Relaxed surfaces of HfZr2C2 (C2/m)

Miller indices refer to the conventional cell with roughly a = 5.7 Å, b = 9.9 Å, c = 5.7 Å, beta = 109.1°. A slab's termination, or an adsorbate's site, needn't be the most stable one. Unless it was free, the lattice is the bulk crystal's, which may come from another functional.

A (131) slab (20 C, 10 Hf and 20 Zr atoms), relaxed in PBEsol:
50
Lattice="7.3584 0 0 -2.9067 8.7883 0 0 0 24.4615" pbc="T T F"
C -1.116 6.945 7.543
Zr 1.129 0.26 7.58
C 3.344 1.103 7.618
C 4.806 4.058 7.599
C 3.397 8.415 7.561
Hf 5.494 1.778 7.707
Zr 2.719 3.253 7.675
Zr -0.478 4.818 7.666
Hf 4.135 6.289 7.678
Zr 1.144 7.757 7.693
Hf 3.376 1.139 9.889
C 5.526 1.816 9.902
C 2.599 3.29 9.879
Zr 4.813 3.963 9.886
C -0.346 4.773 9.901
Hf 1.81 5.447 9.938
Zr -0.986 6.944 9.941
C 1.151 7.694 9.905
Zr 3.276 8.454 9.923
Zr 0.365 2.619 9.959
C 0.388 2.56 12.231
Zr 2.499 3.323 12.208
Hf -0.301 4.804 12.153
C 1.854 5.484 12.204
C -1.066 6.954 12.231
Zr 1.156 7.621 12.157
Hf 1.076 0.315 12.308
Zr 5.635 1.796 12.254
Zr 4.071 6.286 12.304
C 3.373 8.424 12.257
Zr 0.41 2.5 14.503
Zr 1.951 5.454 14.539
Zr -1.145 6.963 14.52
Hf 3.417 8.461 14.523
C 1.121 0.346 14.561
Zr 3.321 1.156 14.576
C 5.535 1.829 14.583
C 2.608 3.303 14.56
Hf 4.758 3.98 14.573
C 4.076 6.213 14.556
Zr 1.253 0.301 16.796
Zr 5.415 1.866 16.787
Hf 2.64 3.341 16.754
C 4.79 4.016 16.844
Zr 4.083 6.15 16.769
Hf 1.092 7.618 16.783
C 3.328 1.061 16.862
Zr -0.354 4.86 16.882
C 1.83 5.493 16.9
C -1.015 6.962 16.919

A (10-1) slab (20 C, 10 Hf and 20 Zr atoms), relaxed in PBEsol:
50
Lattice="6.5847 0 0 0 9.8828 0 0 0 24.3765" pbc="T T F"
C 3.305 1.6 7.568
Zr 4.852 3.375 7.581
C 3.279 4.941 7.553
C 6.515 4.941 7.555
Zr 4.852 6.508 7.581
C 3.305 8.282 7.568
Hf 1.771 0 7.652
Hf 4.852 0 7.704
Zr 1.676 3.349 7.666
Zr 1.676 6.534 7.666
C 1.659 0 9.87
C 4.93 0 9.875
Zr 0.052 1.586 9.926
Zr 3.252 1.604 9.862
C 1.636 3.323 9.867
Hf 0.063 4.941 9.851
Hf 3.206 4.941 9.926
C 1.636 6.56 9.867
Zr 0.052 8.297 9.926
Zr 3.252 8.279 9.862
Zr 1.594 3.351 12.119
Zr 1.594 6.532 12.119
Hf 1.56 0 12.216
Hf 5.018 0 12.16
C 6.581 1.626 12.188
C 3.289 4.941 12.188
C 6.581 4.941 12.188
C 6.581 8.257 12.188
Zr 4.984 3.351 12.257
Zr 4.984 6.532 12.257
C 1.648 0 14.502
C 4.919 0 14.506
Zr 3.326 1.604 14.514
Zr 6.526 1.586 14.451
C 4.942 3.323 14.51
Hf 3.372 4.941 14.451
Hf 6.515 4.941 14.526
C 4.942 6.56 14.51
Zr 3.326 8.279 14.514
Zr 6.526 8.297 14.451
Hf 1.726 0 16.672
Hf 4.807 0 16.724
Zr 4.902 3.349 16.711
Zr 4.902 6.534 16.711
C 3.273 1.6 16.808
Zr 1.727 3.375 16.795
C 0.063 4.941 16.821
C 3.3 4.941 16.823
Zr 1.727 6.508 16.795
C 3.273 8.282 16.808

A (010) slab (12 C, 6 Hf and 12 Zr atoms), relaxed in PBEsol:
30
Lattice="5.6817 0 0 1.8624 5.3638 0 0 0 28.1285" pbc="T T F"
Zr 4.836 1.425 7.603
C 0.931 2.682 7.625
Zr 2.708 3.939 7.603
C 0 0 9.055
C 3.772 2.682 9.069
Hf 1.833 1.386 9.156
Hf 5.711 3.978 9.156
Zr 4.748 1.409 10.717
Zr 2.797 3.955 10.717
C 0.931 2.682 10.763
C 3.772 2.682 12.449
Zr 1.908 1.413 12.474
Zr 5.636 3.95 12.474
C 2.841 0 14.064
Hf 4.651 1.386 14.064
C 0.931 2.682 14.064
Hf 2.893 3.978 14.064
Zr 1.908 1.413 15.655
C 3.772 2.682 15.679
Zr 5.636 3.95 15.655
Zr 4.748 1.409 17.412
C 0.931 2.682 17.366
Zr 2.797 3.955 17.412
Hf 1.833 1.386 18.973
Hf 5.711 3.978 18.973
C 0 0 19.073
C 3.772 2.682 19.059
Zr 4.836 1.425 20.526
C 0.931 2.682 20.504
Zr 2.708 3.939 20.526

A (001) slab (12 C, 6 Hf and 12 Zr atoms), relaxed in PBEsol with the first 10 atoms held:
30
Lattice="5.6817 0 0 2.8409 4.9414 0 0 0 29.7077" pbc="T T F"
Hf 4.847 0 12.864
Zr 1.911 1.589 12.893
Zr 4.752 3.353 12.893
C 2.888 0 14.162
C 5.729 1.623 14.162
C 2.888 3.319 14.162
Zr 3.866 1.589 15.431
Zr 6.706 3.353 15.431
Hf 0.93 0 15.46
C 4.798 0 16.844
Hf 0.945 0 7.565
Zr 3.795 1.651 7.585
Zr 6.636 3.29 7.585
C 4.738 0 8.782
C 1.897 1.627 8.779
C 4.738 3.314 8.779
Hf 2.781 0 10.079
Zr 5.711 1.591 10.09
Zr 2.87 3.351 10.09
C 0.98 0 11.494
Hf 2.965 0 18.171
Zr 5.712 1.589 18.256
Zr 2.871 3.353 18.256
C 1.031 0 19.521
C 3.832 1.602 19.514
C 6.673 3.339 19.514
Hf 4.705 0 20.804
Zr 1.994 1.575 20.812
Zr 4.835 3.366 20.812
C 2.915 0 21.923

A (001) slab (24 C, 12 Hf and 24 Zr atoms), relaxed in PBEsol:
60
Lattice="5.6998 0 0 0.0362 9.8515 0 0 0 31.0914" pbc="T T F"
C 4.296 2.463 7.796
Zr 3.388 0.869 8.896
Zr 0.429 2.443 8.893
Hf 3.396 4.018 8.906
Zr 3.322 7.374 8.949
Hf 0.519 8.982 8.935
Zr 0.506 5.748 8.953
C 5.245 0.793 10.165
C 2.437 2.452 10.193
C 5.245 4.086 10.185
C 2.387 5.752 10.172
C 5.271 7.38 10.167
C 2.376 8.974 10.163
Zr 1.404 0.75 11.458
Hf 4.277 2.499 11.512
Zr 1.525 4.091 11.458
Zr 4.264 5.684 11.461
Hf 1.415 7.426 11.483
Zr 4.366 9.016 11.464
C 3.356 4.07 12.865
C 0.523 9.005 12.867
Hf 5.287 0.723 14.245
Hf 2.451 5.649 14.248
Zr 2.443 2.479 14.278
Zr 5.197 4.061 14.278
Zr 5.31 7.403 14.275
Zr 2.365 8.988 14.274
C 1.431 0.768 15.548
C 4.308 2.422 15.546
C 1.484 4.076 15.544
C 4.297 5.693 15.544
C 1.476 7.348 15.546
C 4.354 9.002 15.547
Zr 3.418 0.783 16.813
Zr 0.472 2.364 16.814
Hf 3.328 4.121 16.846
Zr 0.586 5.707 16.818
Zr 3.341 7.292 16.816
Hf 0.5 9.046 16.843
C 5.259 0.773 18.226
C 2.428 5.69 18.225
Zr 1.391 0.752 19.634
Hf 4.338 2.344 19.579
Zr 1.511 4.093 19.634
Zr 4.285 5.679 19.627
Hf 1.537 7.269 19.608
Zr 4.387 9.011 19.631
C 3.37 0.757 20.907
C 0.478 2.392 20.898
C 3.37 4.05 20.926
C 0.575 5.721 20.928
C 3.381 7.315 20.925
C 0.564 8.943 20.92
Zr 5.329 7.321 22.142
Zr 2.445 8.948 22.138
Hf 5.219 0.825 22.185
Zr 2.487 2.401 22.199
Zr 5.227 3.975 22.196
Hf 2.433 5.713 22.156
C 4.319 2.381 23.296

A (110) slab (12 C, 6 Hf and 12 Zr atoms), relaxed in PBEsol with the first 12 atoms held:
30
Lattice="5.6779 0 0 -0.9318 5.6232 0 0 0 28.7311" pbc="T T F"
Zr 0.097 0.526 11.798
C 0.975 2.562 12.217
Zr 1.854 4.597 12.636
Hf 4.785 3.241 13.468
C 0.044 5.269 13.801
Zr 1.854 1.805 14.152
C 2.883 3.842 14.575
Zr 4.843 0.257 14.998
C 0.044 2.416 15.35
Hf 0.98 4.444 15.682
Zr 3.911 3.088 16.514
C 4.79 5.123 16.933
C 2.826 0.263 7.69
Zr 3.671 2.083 8.013
Hf 1.027 0.696 8.791
C 1.948 2.67 9.167
Zr 2.748 4.881 9.366
C 4.744 1.307 9.783
Zr 0.12 3.321 10.288
C 0.983 5.479 10.624
Hf 2.862 1.88 11.036
Zr 0.921 1.53 17.352
Hf 3.829 0.206 18.132
C 4.788 2.221 18.523
Zr -0.037 4.381 18.874
C 1.927 0.788 19.342
Zr 2.974 2.846 19.678
C 3.816 5.017 20.045
Hf 0.024 1.389 20.324
Zr 2.045 5.608 21.063

A (15-1) slab (24 C, 12 Hf and 24 Zr atoms), relaxed in PBEsol with the first 27 atoms held:
60
Lattice="6.5847 0 0 1.6544 12.5817 0 0 0 27.9276" pbc="T T F"
C 1.648 6.01 11.719
C 4.94 6.01 11.719
Zr 6.628 1.074 12.099
Zr 3.245 1.184 12.052
C 6.588 8.775 12.303
Hf 1.723 3.913 12.614
Hf 4.862 3.85 12.641
C 1.651 11.569 12.953
Zr 3.339 6.579 13.204
Zr 6.541 6.689 13.157
C 1.645 1.753 13.537
C 4.937 1.753 13.537
Zr 4.987 9.399 13.917
Zr 1.604 9.51 13.87
C 3.292 4.519 14.12
Hf 6.666 12.238 14.432
Hf 3.22 12.175 14.459
C 4.94 7.313 14.771
Zr 6.628 2.322 15.021
Zr 3.245 2.432 14.974
C 3.296 10.079 15.355
C 6.588 10.079 15.355
Zr 1.691 5.143 15.735
Zr 4.893 5.253 15.688
C 6.581 0.262 15.938
Hf 3.371 7.982 16.25
Hf 6.51 7.919 16.277
C 3.325 11.59 7.793
Zr 6.609 9.518 8.571
Zr 3.32 9.634 8.557
Hf 1.772 12.257 9.028
Hf 4.869 12.255 9.069
C 6.598 7.553 9.434
Zr 1.798 2.595 9.75
C 1.671 10.222 9.89
C 4.956 10.227 9.886
Zr 3.27 5.379 10.348
Zr 6.626 5.521 10.262
C 1.642 0.5 10.419
Hf 1.581 8.141 10.88
Hf 5.024 8.163 10.86
C 3.29 3.274 11.116
Zr 6.639 10.849 11.401
Zr 3.271 10.933 11.41
C 1.66 3.055 16.553
Zr 1.632 10.735 16.742
Zr 4.968 10.569 16.835
C 6.592 5.844 17.244
C 3.287 5.865 17.218
Zr 1.665 0.991 17.423
C 4.942 8.522 17.668
Zr 5.066 0.939 17.85
Hf 3.255 3.687 17.991
Hf 6.677 3.691 18.013
Zr 4.933 6.553 18.53
Zr 1.656 6.319 18.609
C 0.227 1.609 18.934
C 3.241 1.665 18.872
C 1.694 4.285 19.432
Zr 1.746 2.3 20.207

A (041) slab (40 C, 20 Hf and 40 Zr atoms), relaxed in PBEsol:
100
Lattice="5.6817 0 0 1.7677 23.622 0 0 0 26.2204" pbc="T T F"
C 6.207 21.167 7.681
Zr 2.698 5.09 7.896
Zr 3.565 16.832 7.879
Hf 4.526 20.001 8.099
Hf 3.677 8.149 8.283
C 0.954 3.971 8.423
C 1.807 15.733 8.413
Zr 5.491 22.923 8.441
C 1.912 6.943 8.649
Zr 4.675 11.059 8.553
C 2.774 18.661 8.635
Zr 4.861 2.769 8.898
C 2.805 10.011 8.932
Zr 5.737 14.515 8.908
C 3.694 21.802 8.968
Hf 5.738 5.75 9.316
Hf 6.601 17.515 9.295
Zr 1.79 20.668 9.321
Zr 0.99 8.845 9.514
C 3.774 4.51 9.74
C 4.644 16.283 9.726
Zr 0.958 0.073 9.963
Zr 1.863 11.876 9.989
Hf 1.851 3.366 10.337
Hf 2.72 15.162 10.349
C 6.525 22.538 10.426
C 5.657 10.719 10.484
Zr 3.679 18.14 10.716
C 5.693 2.086 10.778
Zr 2.805 6.344 10.764
C 6.58 13.883 10.803
Zr 3.781 9.566 11.107
Zr 4.655 21.384 11.084
C 0.931 5.194 11.295
C 1.802 17.001 11.264
Hf 3.876 0.789 11.366
Hf 4.77 12.58 11.391
Zr 4.753 4.025 11.772
Zr 5.624 15.824 11.763
C 3.66 23.236 11.92
C 2.79 11.427 11.964
Zr 5.645 7.058 12.321
Zr 6.521 18.865 12.287
Hf 0.838 10.257 12.51
Hf 1.713 22.062 12.462
Zr 0.934 1.443 12.833
C 3.775 5.891 12.834
C 4.652 17.695 12.794
Zr 1.827 13.252 12.86
C 4.705 9.008 13.137
C 5.586 20.816 13.084
C 4.748 0.311 13.387
Zr 1.906 4.759 13.387
C 5.639 12.129 13.426
Zr 2.781 16.572 13.361
Hf 3.77 19.568 13.711
Hf 2.895 7.762 13.759
Zr 3.77 10.959 13.933
Zr 4.646 22.767 13.9
C 0.949 6.588 14.3
C 1.818 18.397 14.257
Zr 3.77 2.177 14.449
Zr 4.667 14 14.457
Hf 5.52 17.244 14.83
C 1.91 1.008 14.925
Hf 4.647 5.413 14.855
C 2.807 12.823 14.956
Zr 5.635 8.44 15.137
Zr 6.509 20.258 15.114
C 2.829 4.116 15.442
C 3.711 15.941 15.417
Zr 0.93 11.684 15.504
Zr 1.803 23.48 15.456
C 4.633 19.105 15.736
C 3.765 7.286 15.795
Hf 0.99 2.837 15.884
Hf 1.889 14.662 15.871
Zr 2.746 17.948 16.232
Zr 1.883 6.129 16.258
C 4.748 1.692 16.48
C 5.646 13.541 16.495
Zr 3.618 20.979 16.706
Hf 2.785 0.452 16.904
Zr 2.818 9.156 16.899
Hf 3.69 12.309 16.926
Zr 3.661 3.433 17.322
C 0.915 8.022 17.253
Zr 4.553 15.309 17.312
C 1.803 19.813 17.289
C 1.835 11.163 17.586
C 2.697 22.881 17.571
Zr 5.615 18.765 17.668
C 1.887 2.232 17.797
Zr 4.799 6.901 17.779
C 2.801 14.092 17.807
Hf 6.613 21.675 17.937
Hf 5.765 9.823 18.122
Zr 0.142 1.112 18.324
Zr 1.044 12.992 18.341
C 4.083 8.657 18.539

A (11-1) slab (12 C, 6 Hf and 12 Zr atoms), relaxed in PBEsol with the first 10 atoms held:
30
Lattice="5.6998 0 0 -1.9036 6.3035 0 0 0 26.895" pbc="T T F"
C -0.419 1.598 11.691
Hf 0.548 3.53 12.349
Hf 1.428 0.517 12.411
C 2.395 2.448 13.068
Zr 4.382 1.376 13.747
Zr 3.407 4.426 13.856
C 0.524 0.165 14.475
C -0.428 3.317 14.475
Zr 1.437 2.208 15.095
Zr 0.462 5.258 15.204
C 0.751 5.381 7.711
Hf 3.404 0.903 8.293
Hf 2.381 4.281 8.33
C 3.259 6.165 8.968
Zr -0.401 5.096 9.473
Zr 0.506 1.824 9.675
C 2.388 0.718 10.274
C 1.444 3.89 10.265
Zr 3.284 2.666 11.012
Zr 2.35 5.915 10.998
C 2.439 4.188 15.879
Hf 3.43 6.128 16.529
Hf 4.302 3.104 16.57
C -0.43 5.041 17.283
Zr 1.583 3.969 17.942
Zr 2.546 0.719 17.991
C 3.443 2.74 18.683
C 2.473 5.926 18.678
Zr 5.184 1.577 19.211
Zr -1.408 4.744 19.214

A (31-2) slab (24 C, 12 Hf and 24 Zr atoms), relaxed in PBEsol with the first 23 atoms held:
60
Lattice="7.3584 0 0 -2.2189 11.6664 0 0 0 25.2353" pbc="T T F"
Zr -0.376 10.696 10.718
Hf -0.424 5.919 11.008
C -0.397 3.664 11.106
Zr 7.067 1.315 11.282
C 4.762 10.665 11.394
Zr 4.675 8.347 11.506
C 4.781 5.999 11.682
Hf 4.807 3.743 11.78
Zr 2.541 10.633 12.07
C 2.553 8.386 12.271
Zr 2.565 6.139 12.473
Hf 2.517 1.363 12.763
C 0.324 10.774 12.86
Zr 0.431 8.425 13.037
C 0.344 6.108 13.148
Zr 0.257 3.791 13.26
C 0.364 1.442 13.436
Hf -1.829 10.853 13.534
Zr 5.482 6.077 13.824
C 5.493 3.829 14.026
Zr 5.505 1.582 14.227
Hf 3.239 8.472 14.517
C 3.265 6.217 14.615
Hf 3.174 3.278 7.598
C 3.081 1.111 7.702
Zr 1.026 10.444 7.872
Zr 0.972 5.874 8.05
C 0.891 8.157 8.025
C 1.126 3.467 8.181
Hf 1.108 1.221 8.457
Zr -1.171 8.071 8.614
C -1.075 5.846 8.753
Zr 6.319 3.605 8.99
Hf 4.064 10.46 9.342
C 4.086 8.253 9.351
C 4.047 3.533 9.545
Zr 4.144 5.881 9.518
Zr 3.97 1.225 9.743
C 1.888 10.552 9.844
Hf 1.936 8.287 9.966
Zr 1.841 3.554 10.379
C 1.846 1.287 10.542
Zr 3.349 3.866 14.743
C 3.277 1.546 14.944
Zr 0.93 10.893 15.047
Hf 1.117 6.297 15.324
C 1.071 8.546 15.286
Zr 1.016 1.526 15.6
C -1.211 10.945 15.799
Zr -1.21 8.744 15.874
Hf 6.123 3.884 16.178
C 6.137 1.674 16.399
Zr 4.063 10.987 16.446
Zr 4.052 6.346 16.655
C 4.012 8.697 16.678
Hf 4.036 1.759 16.948
C 4.049 3.992 16.975
Zr 1.955 8.567 17.303
C 2.041 6.384 17.461
Zr 1.995 4.301 17.622

A (110) slab (24 C, 12 Hf and 24 Zr atoms), relaxed in PBEsol:
60
Lattice="5.6998 0 0 1.8564 11.2031 0 0 0 29.15" pbc="T T F"
C 1.646 8.336 7.701
Zr 3.314 7.212 8.018
Zr 2.376 1.6 8.091
Hf 1.429 4.496 8.84
Hf 2.359 10.059 8.775
C 3.249 3.234 9.125
C 4.161 8.828 9.16
Zr 6.213 7.668 9.374
Zr 5.261 2.064 9.477
C 1.425 0.702 9.798
C 2.351 6.269 9.791
Zr 4.181 4.92 10.291
Zr 5.099 10.535 10.267
C 6.174 3.735 10.644
C 7.09 9.334 10.616
Hf 2.302 2.462 11.035
Hf 3.232 8.06 11.031
Zr 1.432 5.411 11.809
Zr 2.359 11.02 11.785
C 3.296 4.214 12.227
C 4.225 9.809 12.209
Zr 5.172 3.023 12.649
Zr 6.092 8.616 12.634
Hf 3.341 0.345 13.459
Hf 4.272 5.946 13.474
C 6.12 4.701 13.815
C 7.043 10.296 13.793
Zr 3.334 9.081 14.147
Zr 2.405 3.481 14.167
C 4.248 2.13 14.575
C 5.176 7.731 14.575
Zr 0.391 0.778 14.983
Zr 1.319 6.381 15.003
C 4.232 10.761 15.335
C 3.309 5.166 15.357
Hf 5.155 3.914 15.691
Hf 6.08 9.517 15.676
Zr 3.323 1.237 16.502
Zr 4.26 6.846 16.516
C 5.199 0.045 16.924
C 6.127 5.653 16.941
Zr 3.22 10.051 17.341
Zr 2.293 4.442 17.365
Hf 0.494 1.797 18.115
Hf 1.42 7.402 18.119
C 2.322 0.524 18.506
C 3.262 6.129 18.534
Zr 5.253 4.927 18.883
Zr 6.171 10.542 18.859
C 1.37 3.557 19.352
C 2.301 9.193 19.359
Zr 3.234 2.196 19.673
Zr 4.139 7.795 19.776
C 5.246 1.026 20.025
C 6.191 6.634 19.99
Hf 3.224 10.967 20.31
Hf 2.294 5.403 20.375
Zr 6.119 2.66 21.059
Zr 7.038 8.25 21.132
C 3.006 7.126 21.449

A (111) slab (16 C, 8 Hf and 16 Zr atoms), relaxed in PBEsol:
40
Lattice="5.6998 0 0 -1.9398 8.4585 0 0 0 26.576" pbc="T T F"
Zr 1.647 2.01 7.596
C 2.541 3.935 7.702
Zr 3.31 5.956 7.695
C 3.264 1.119 8.583
C -0.608 5.314 8.624
Hf 0.384 7.445 8.719
Hf 4.219 3.177 8.763
Zr 1.278 4.519 9.578
C 2.272 6.568 9.566
Zr 5.137 0.187 9.656
Zr 4.274 5.774 10.689
C -0.507 7.832 10.682
Zr 2.395 1.411 10.751
Hf 1.349 6.962 11.629
C 4.264 0.646 11.718
C 0.437 4.876 11.727
Hf -0.457 2.782 11.823
Zr -1.522 8.335 12.732
C 1.397 1.914 12.772
Zr 2.289 3.996 12.814
Zr 3.386 1.098 13.762
C 4.278 3.18 13.804
Zr -0.443 5.218 13.844
C 5.238 0.218 14.849
Hf 0.432 2.312 14.752
C 1.411 4.448 14.858
Hf 2.386 6.59 14.947
Zr 3.279 3.683 15.825
C 4.242 5.72 15.894
Zr -0.539 7.779 15.887
Zr 0.537 4.907 16.92
Zr 4.397 0.575 16.998
C 1.463 6.984 17.01
Hf 1.456 1.918 17.813
Hf 3.351 6.107 17.857
C 2.411 3.975 17.993
C -1.357 8.239 17.952
C 3.134 1.159 18.874
Zr 0.425 7.596 18.881
Zr 4.028 3.084 18.98
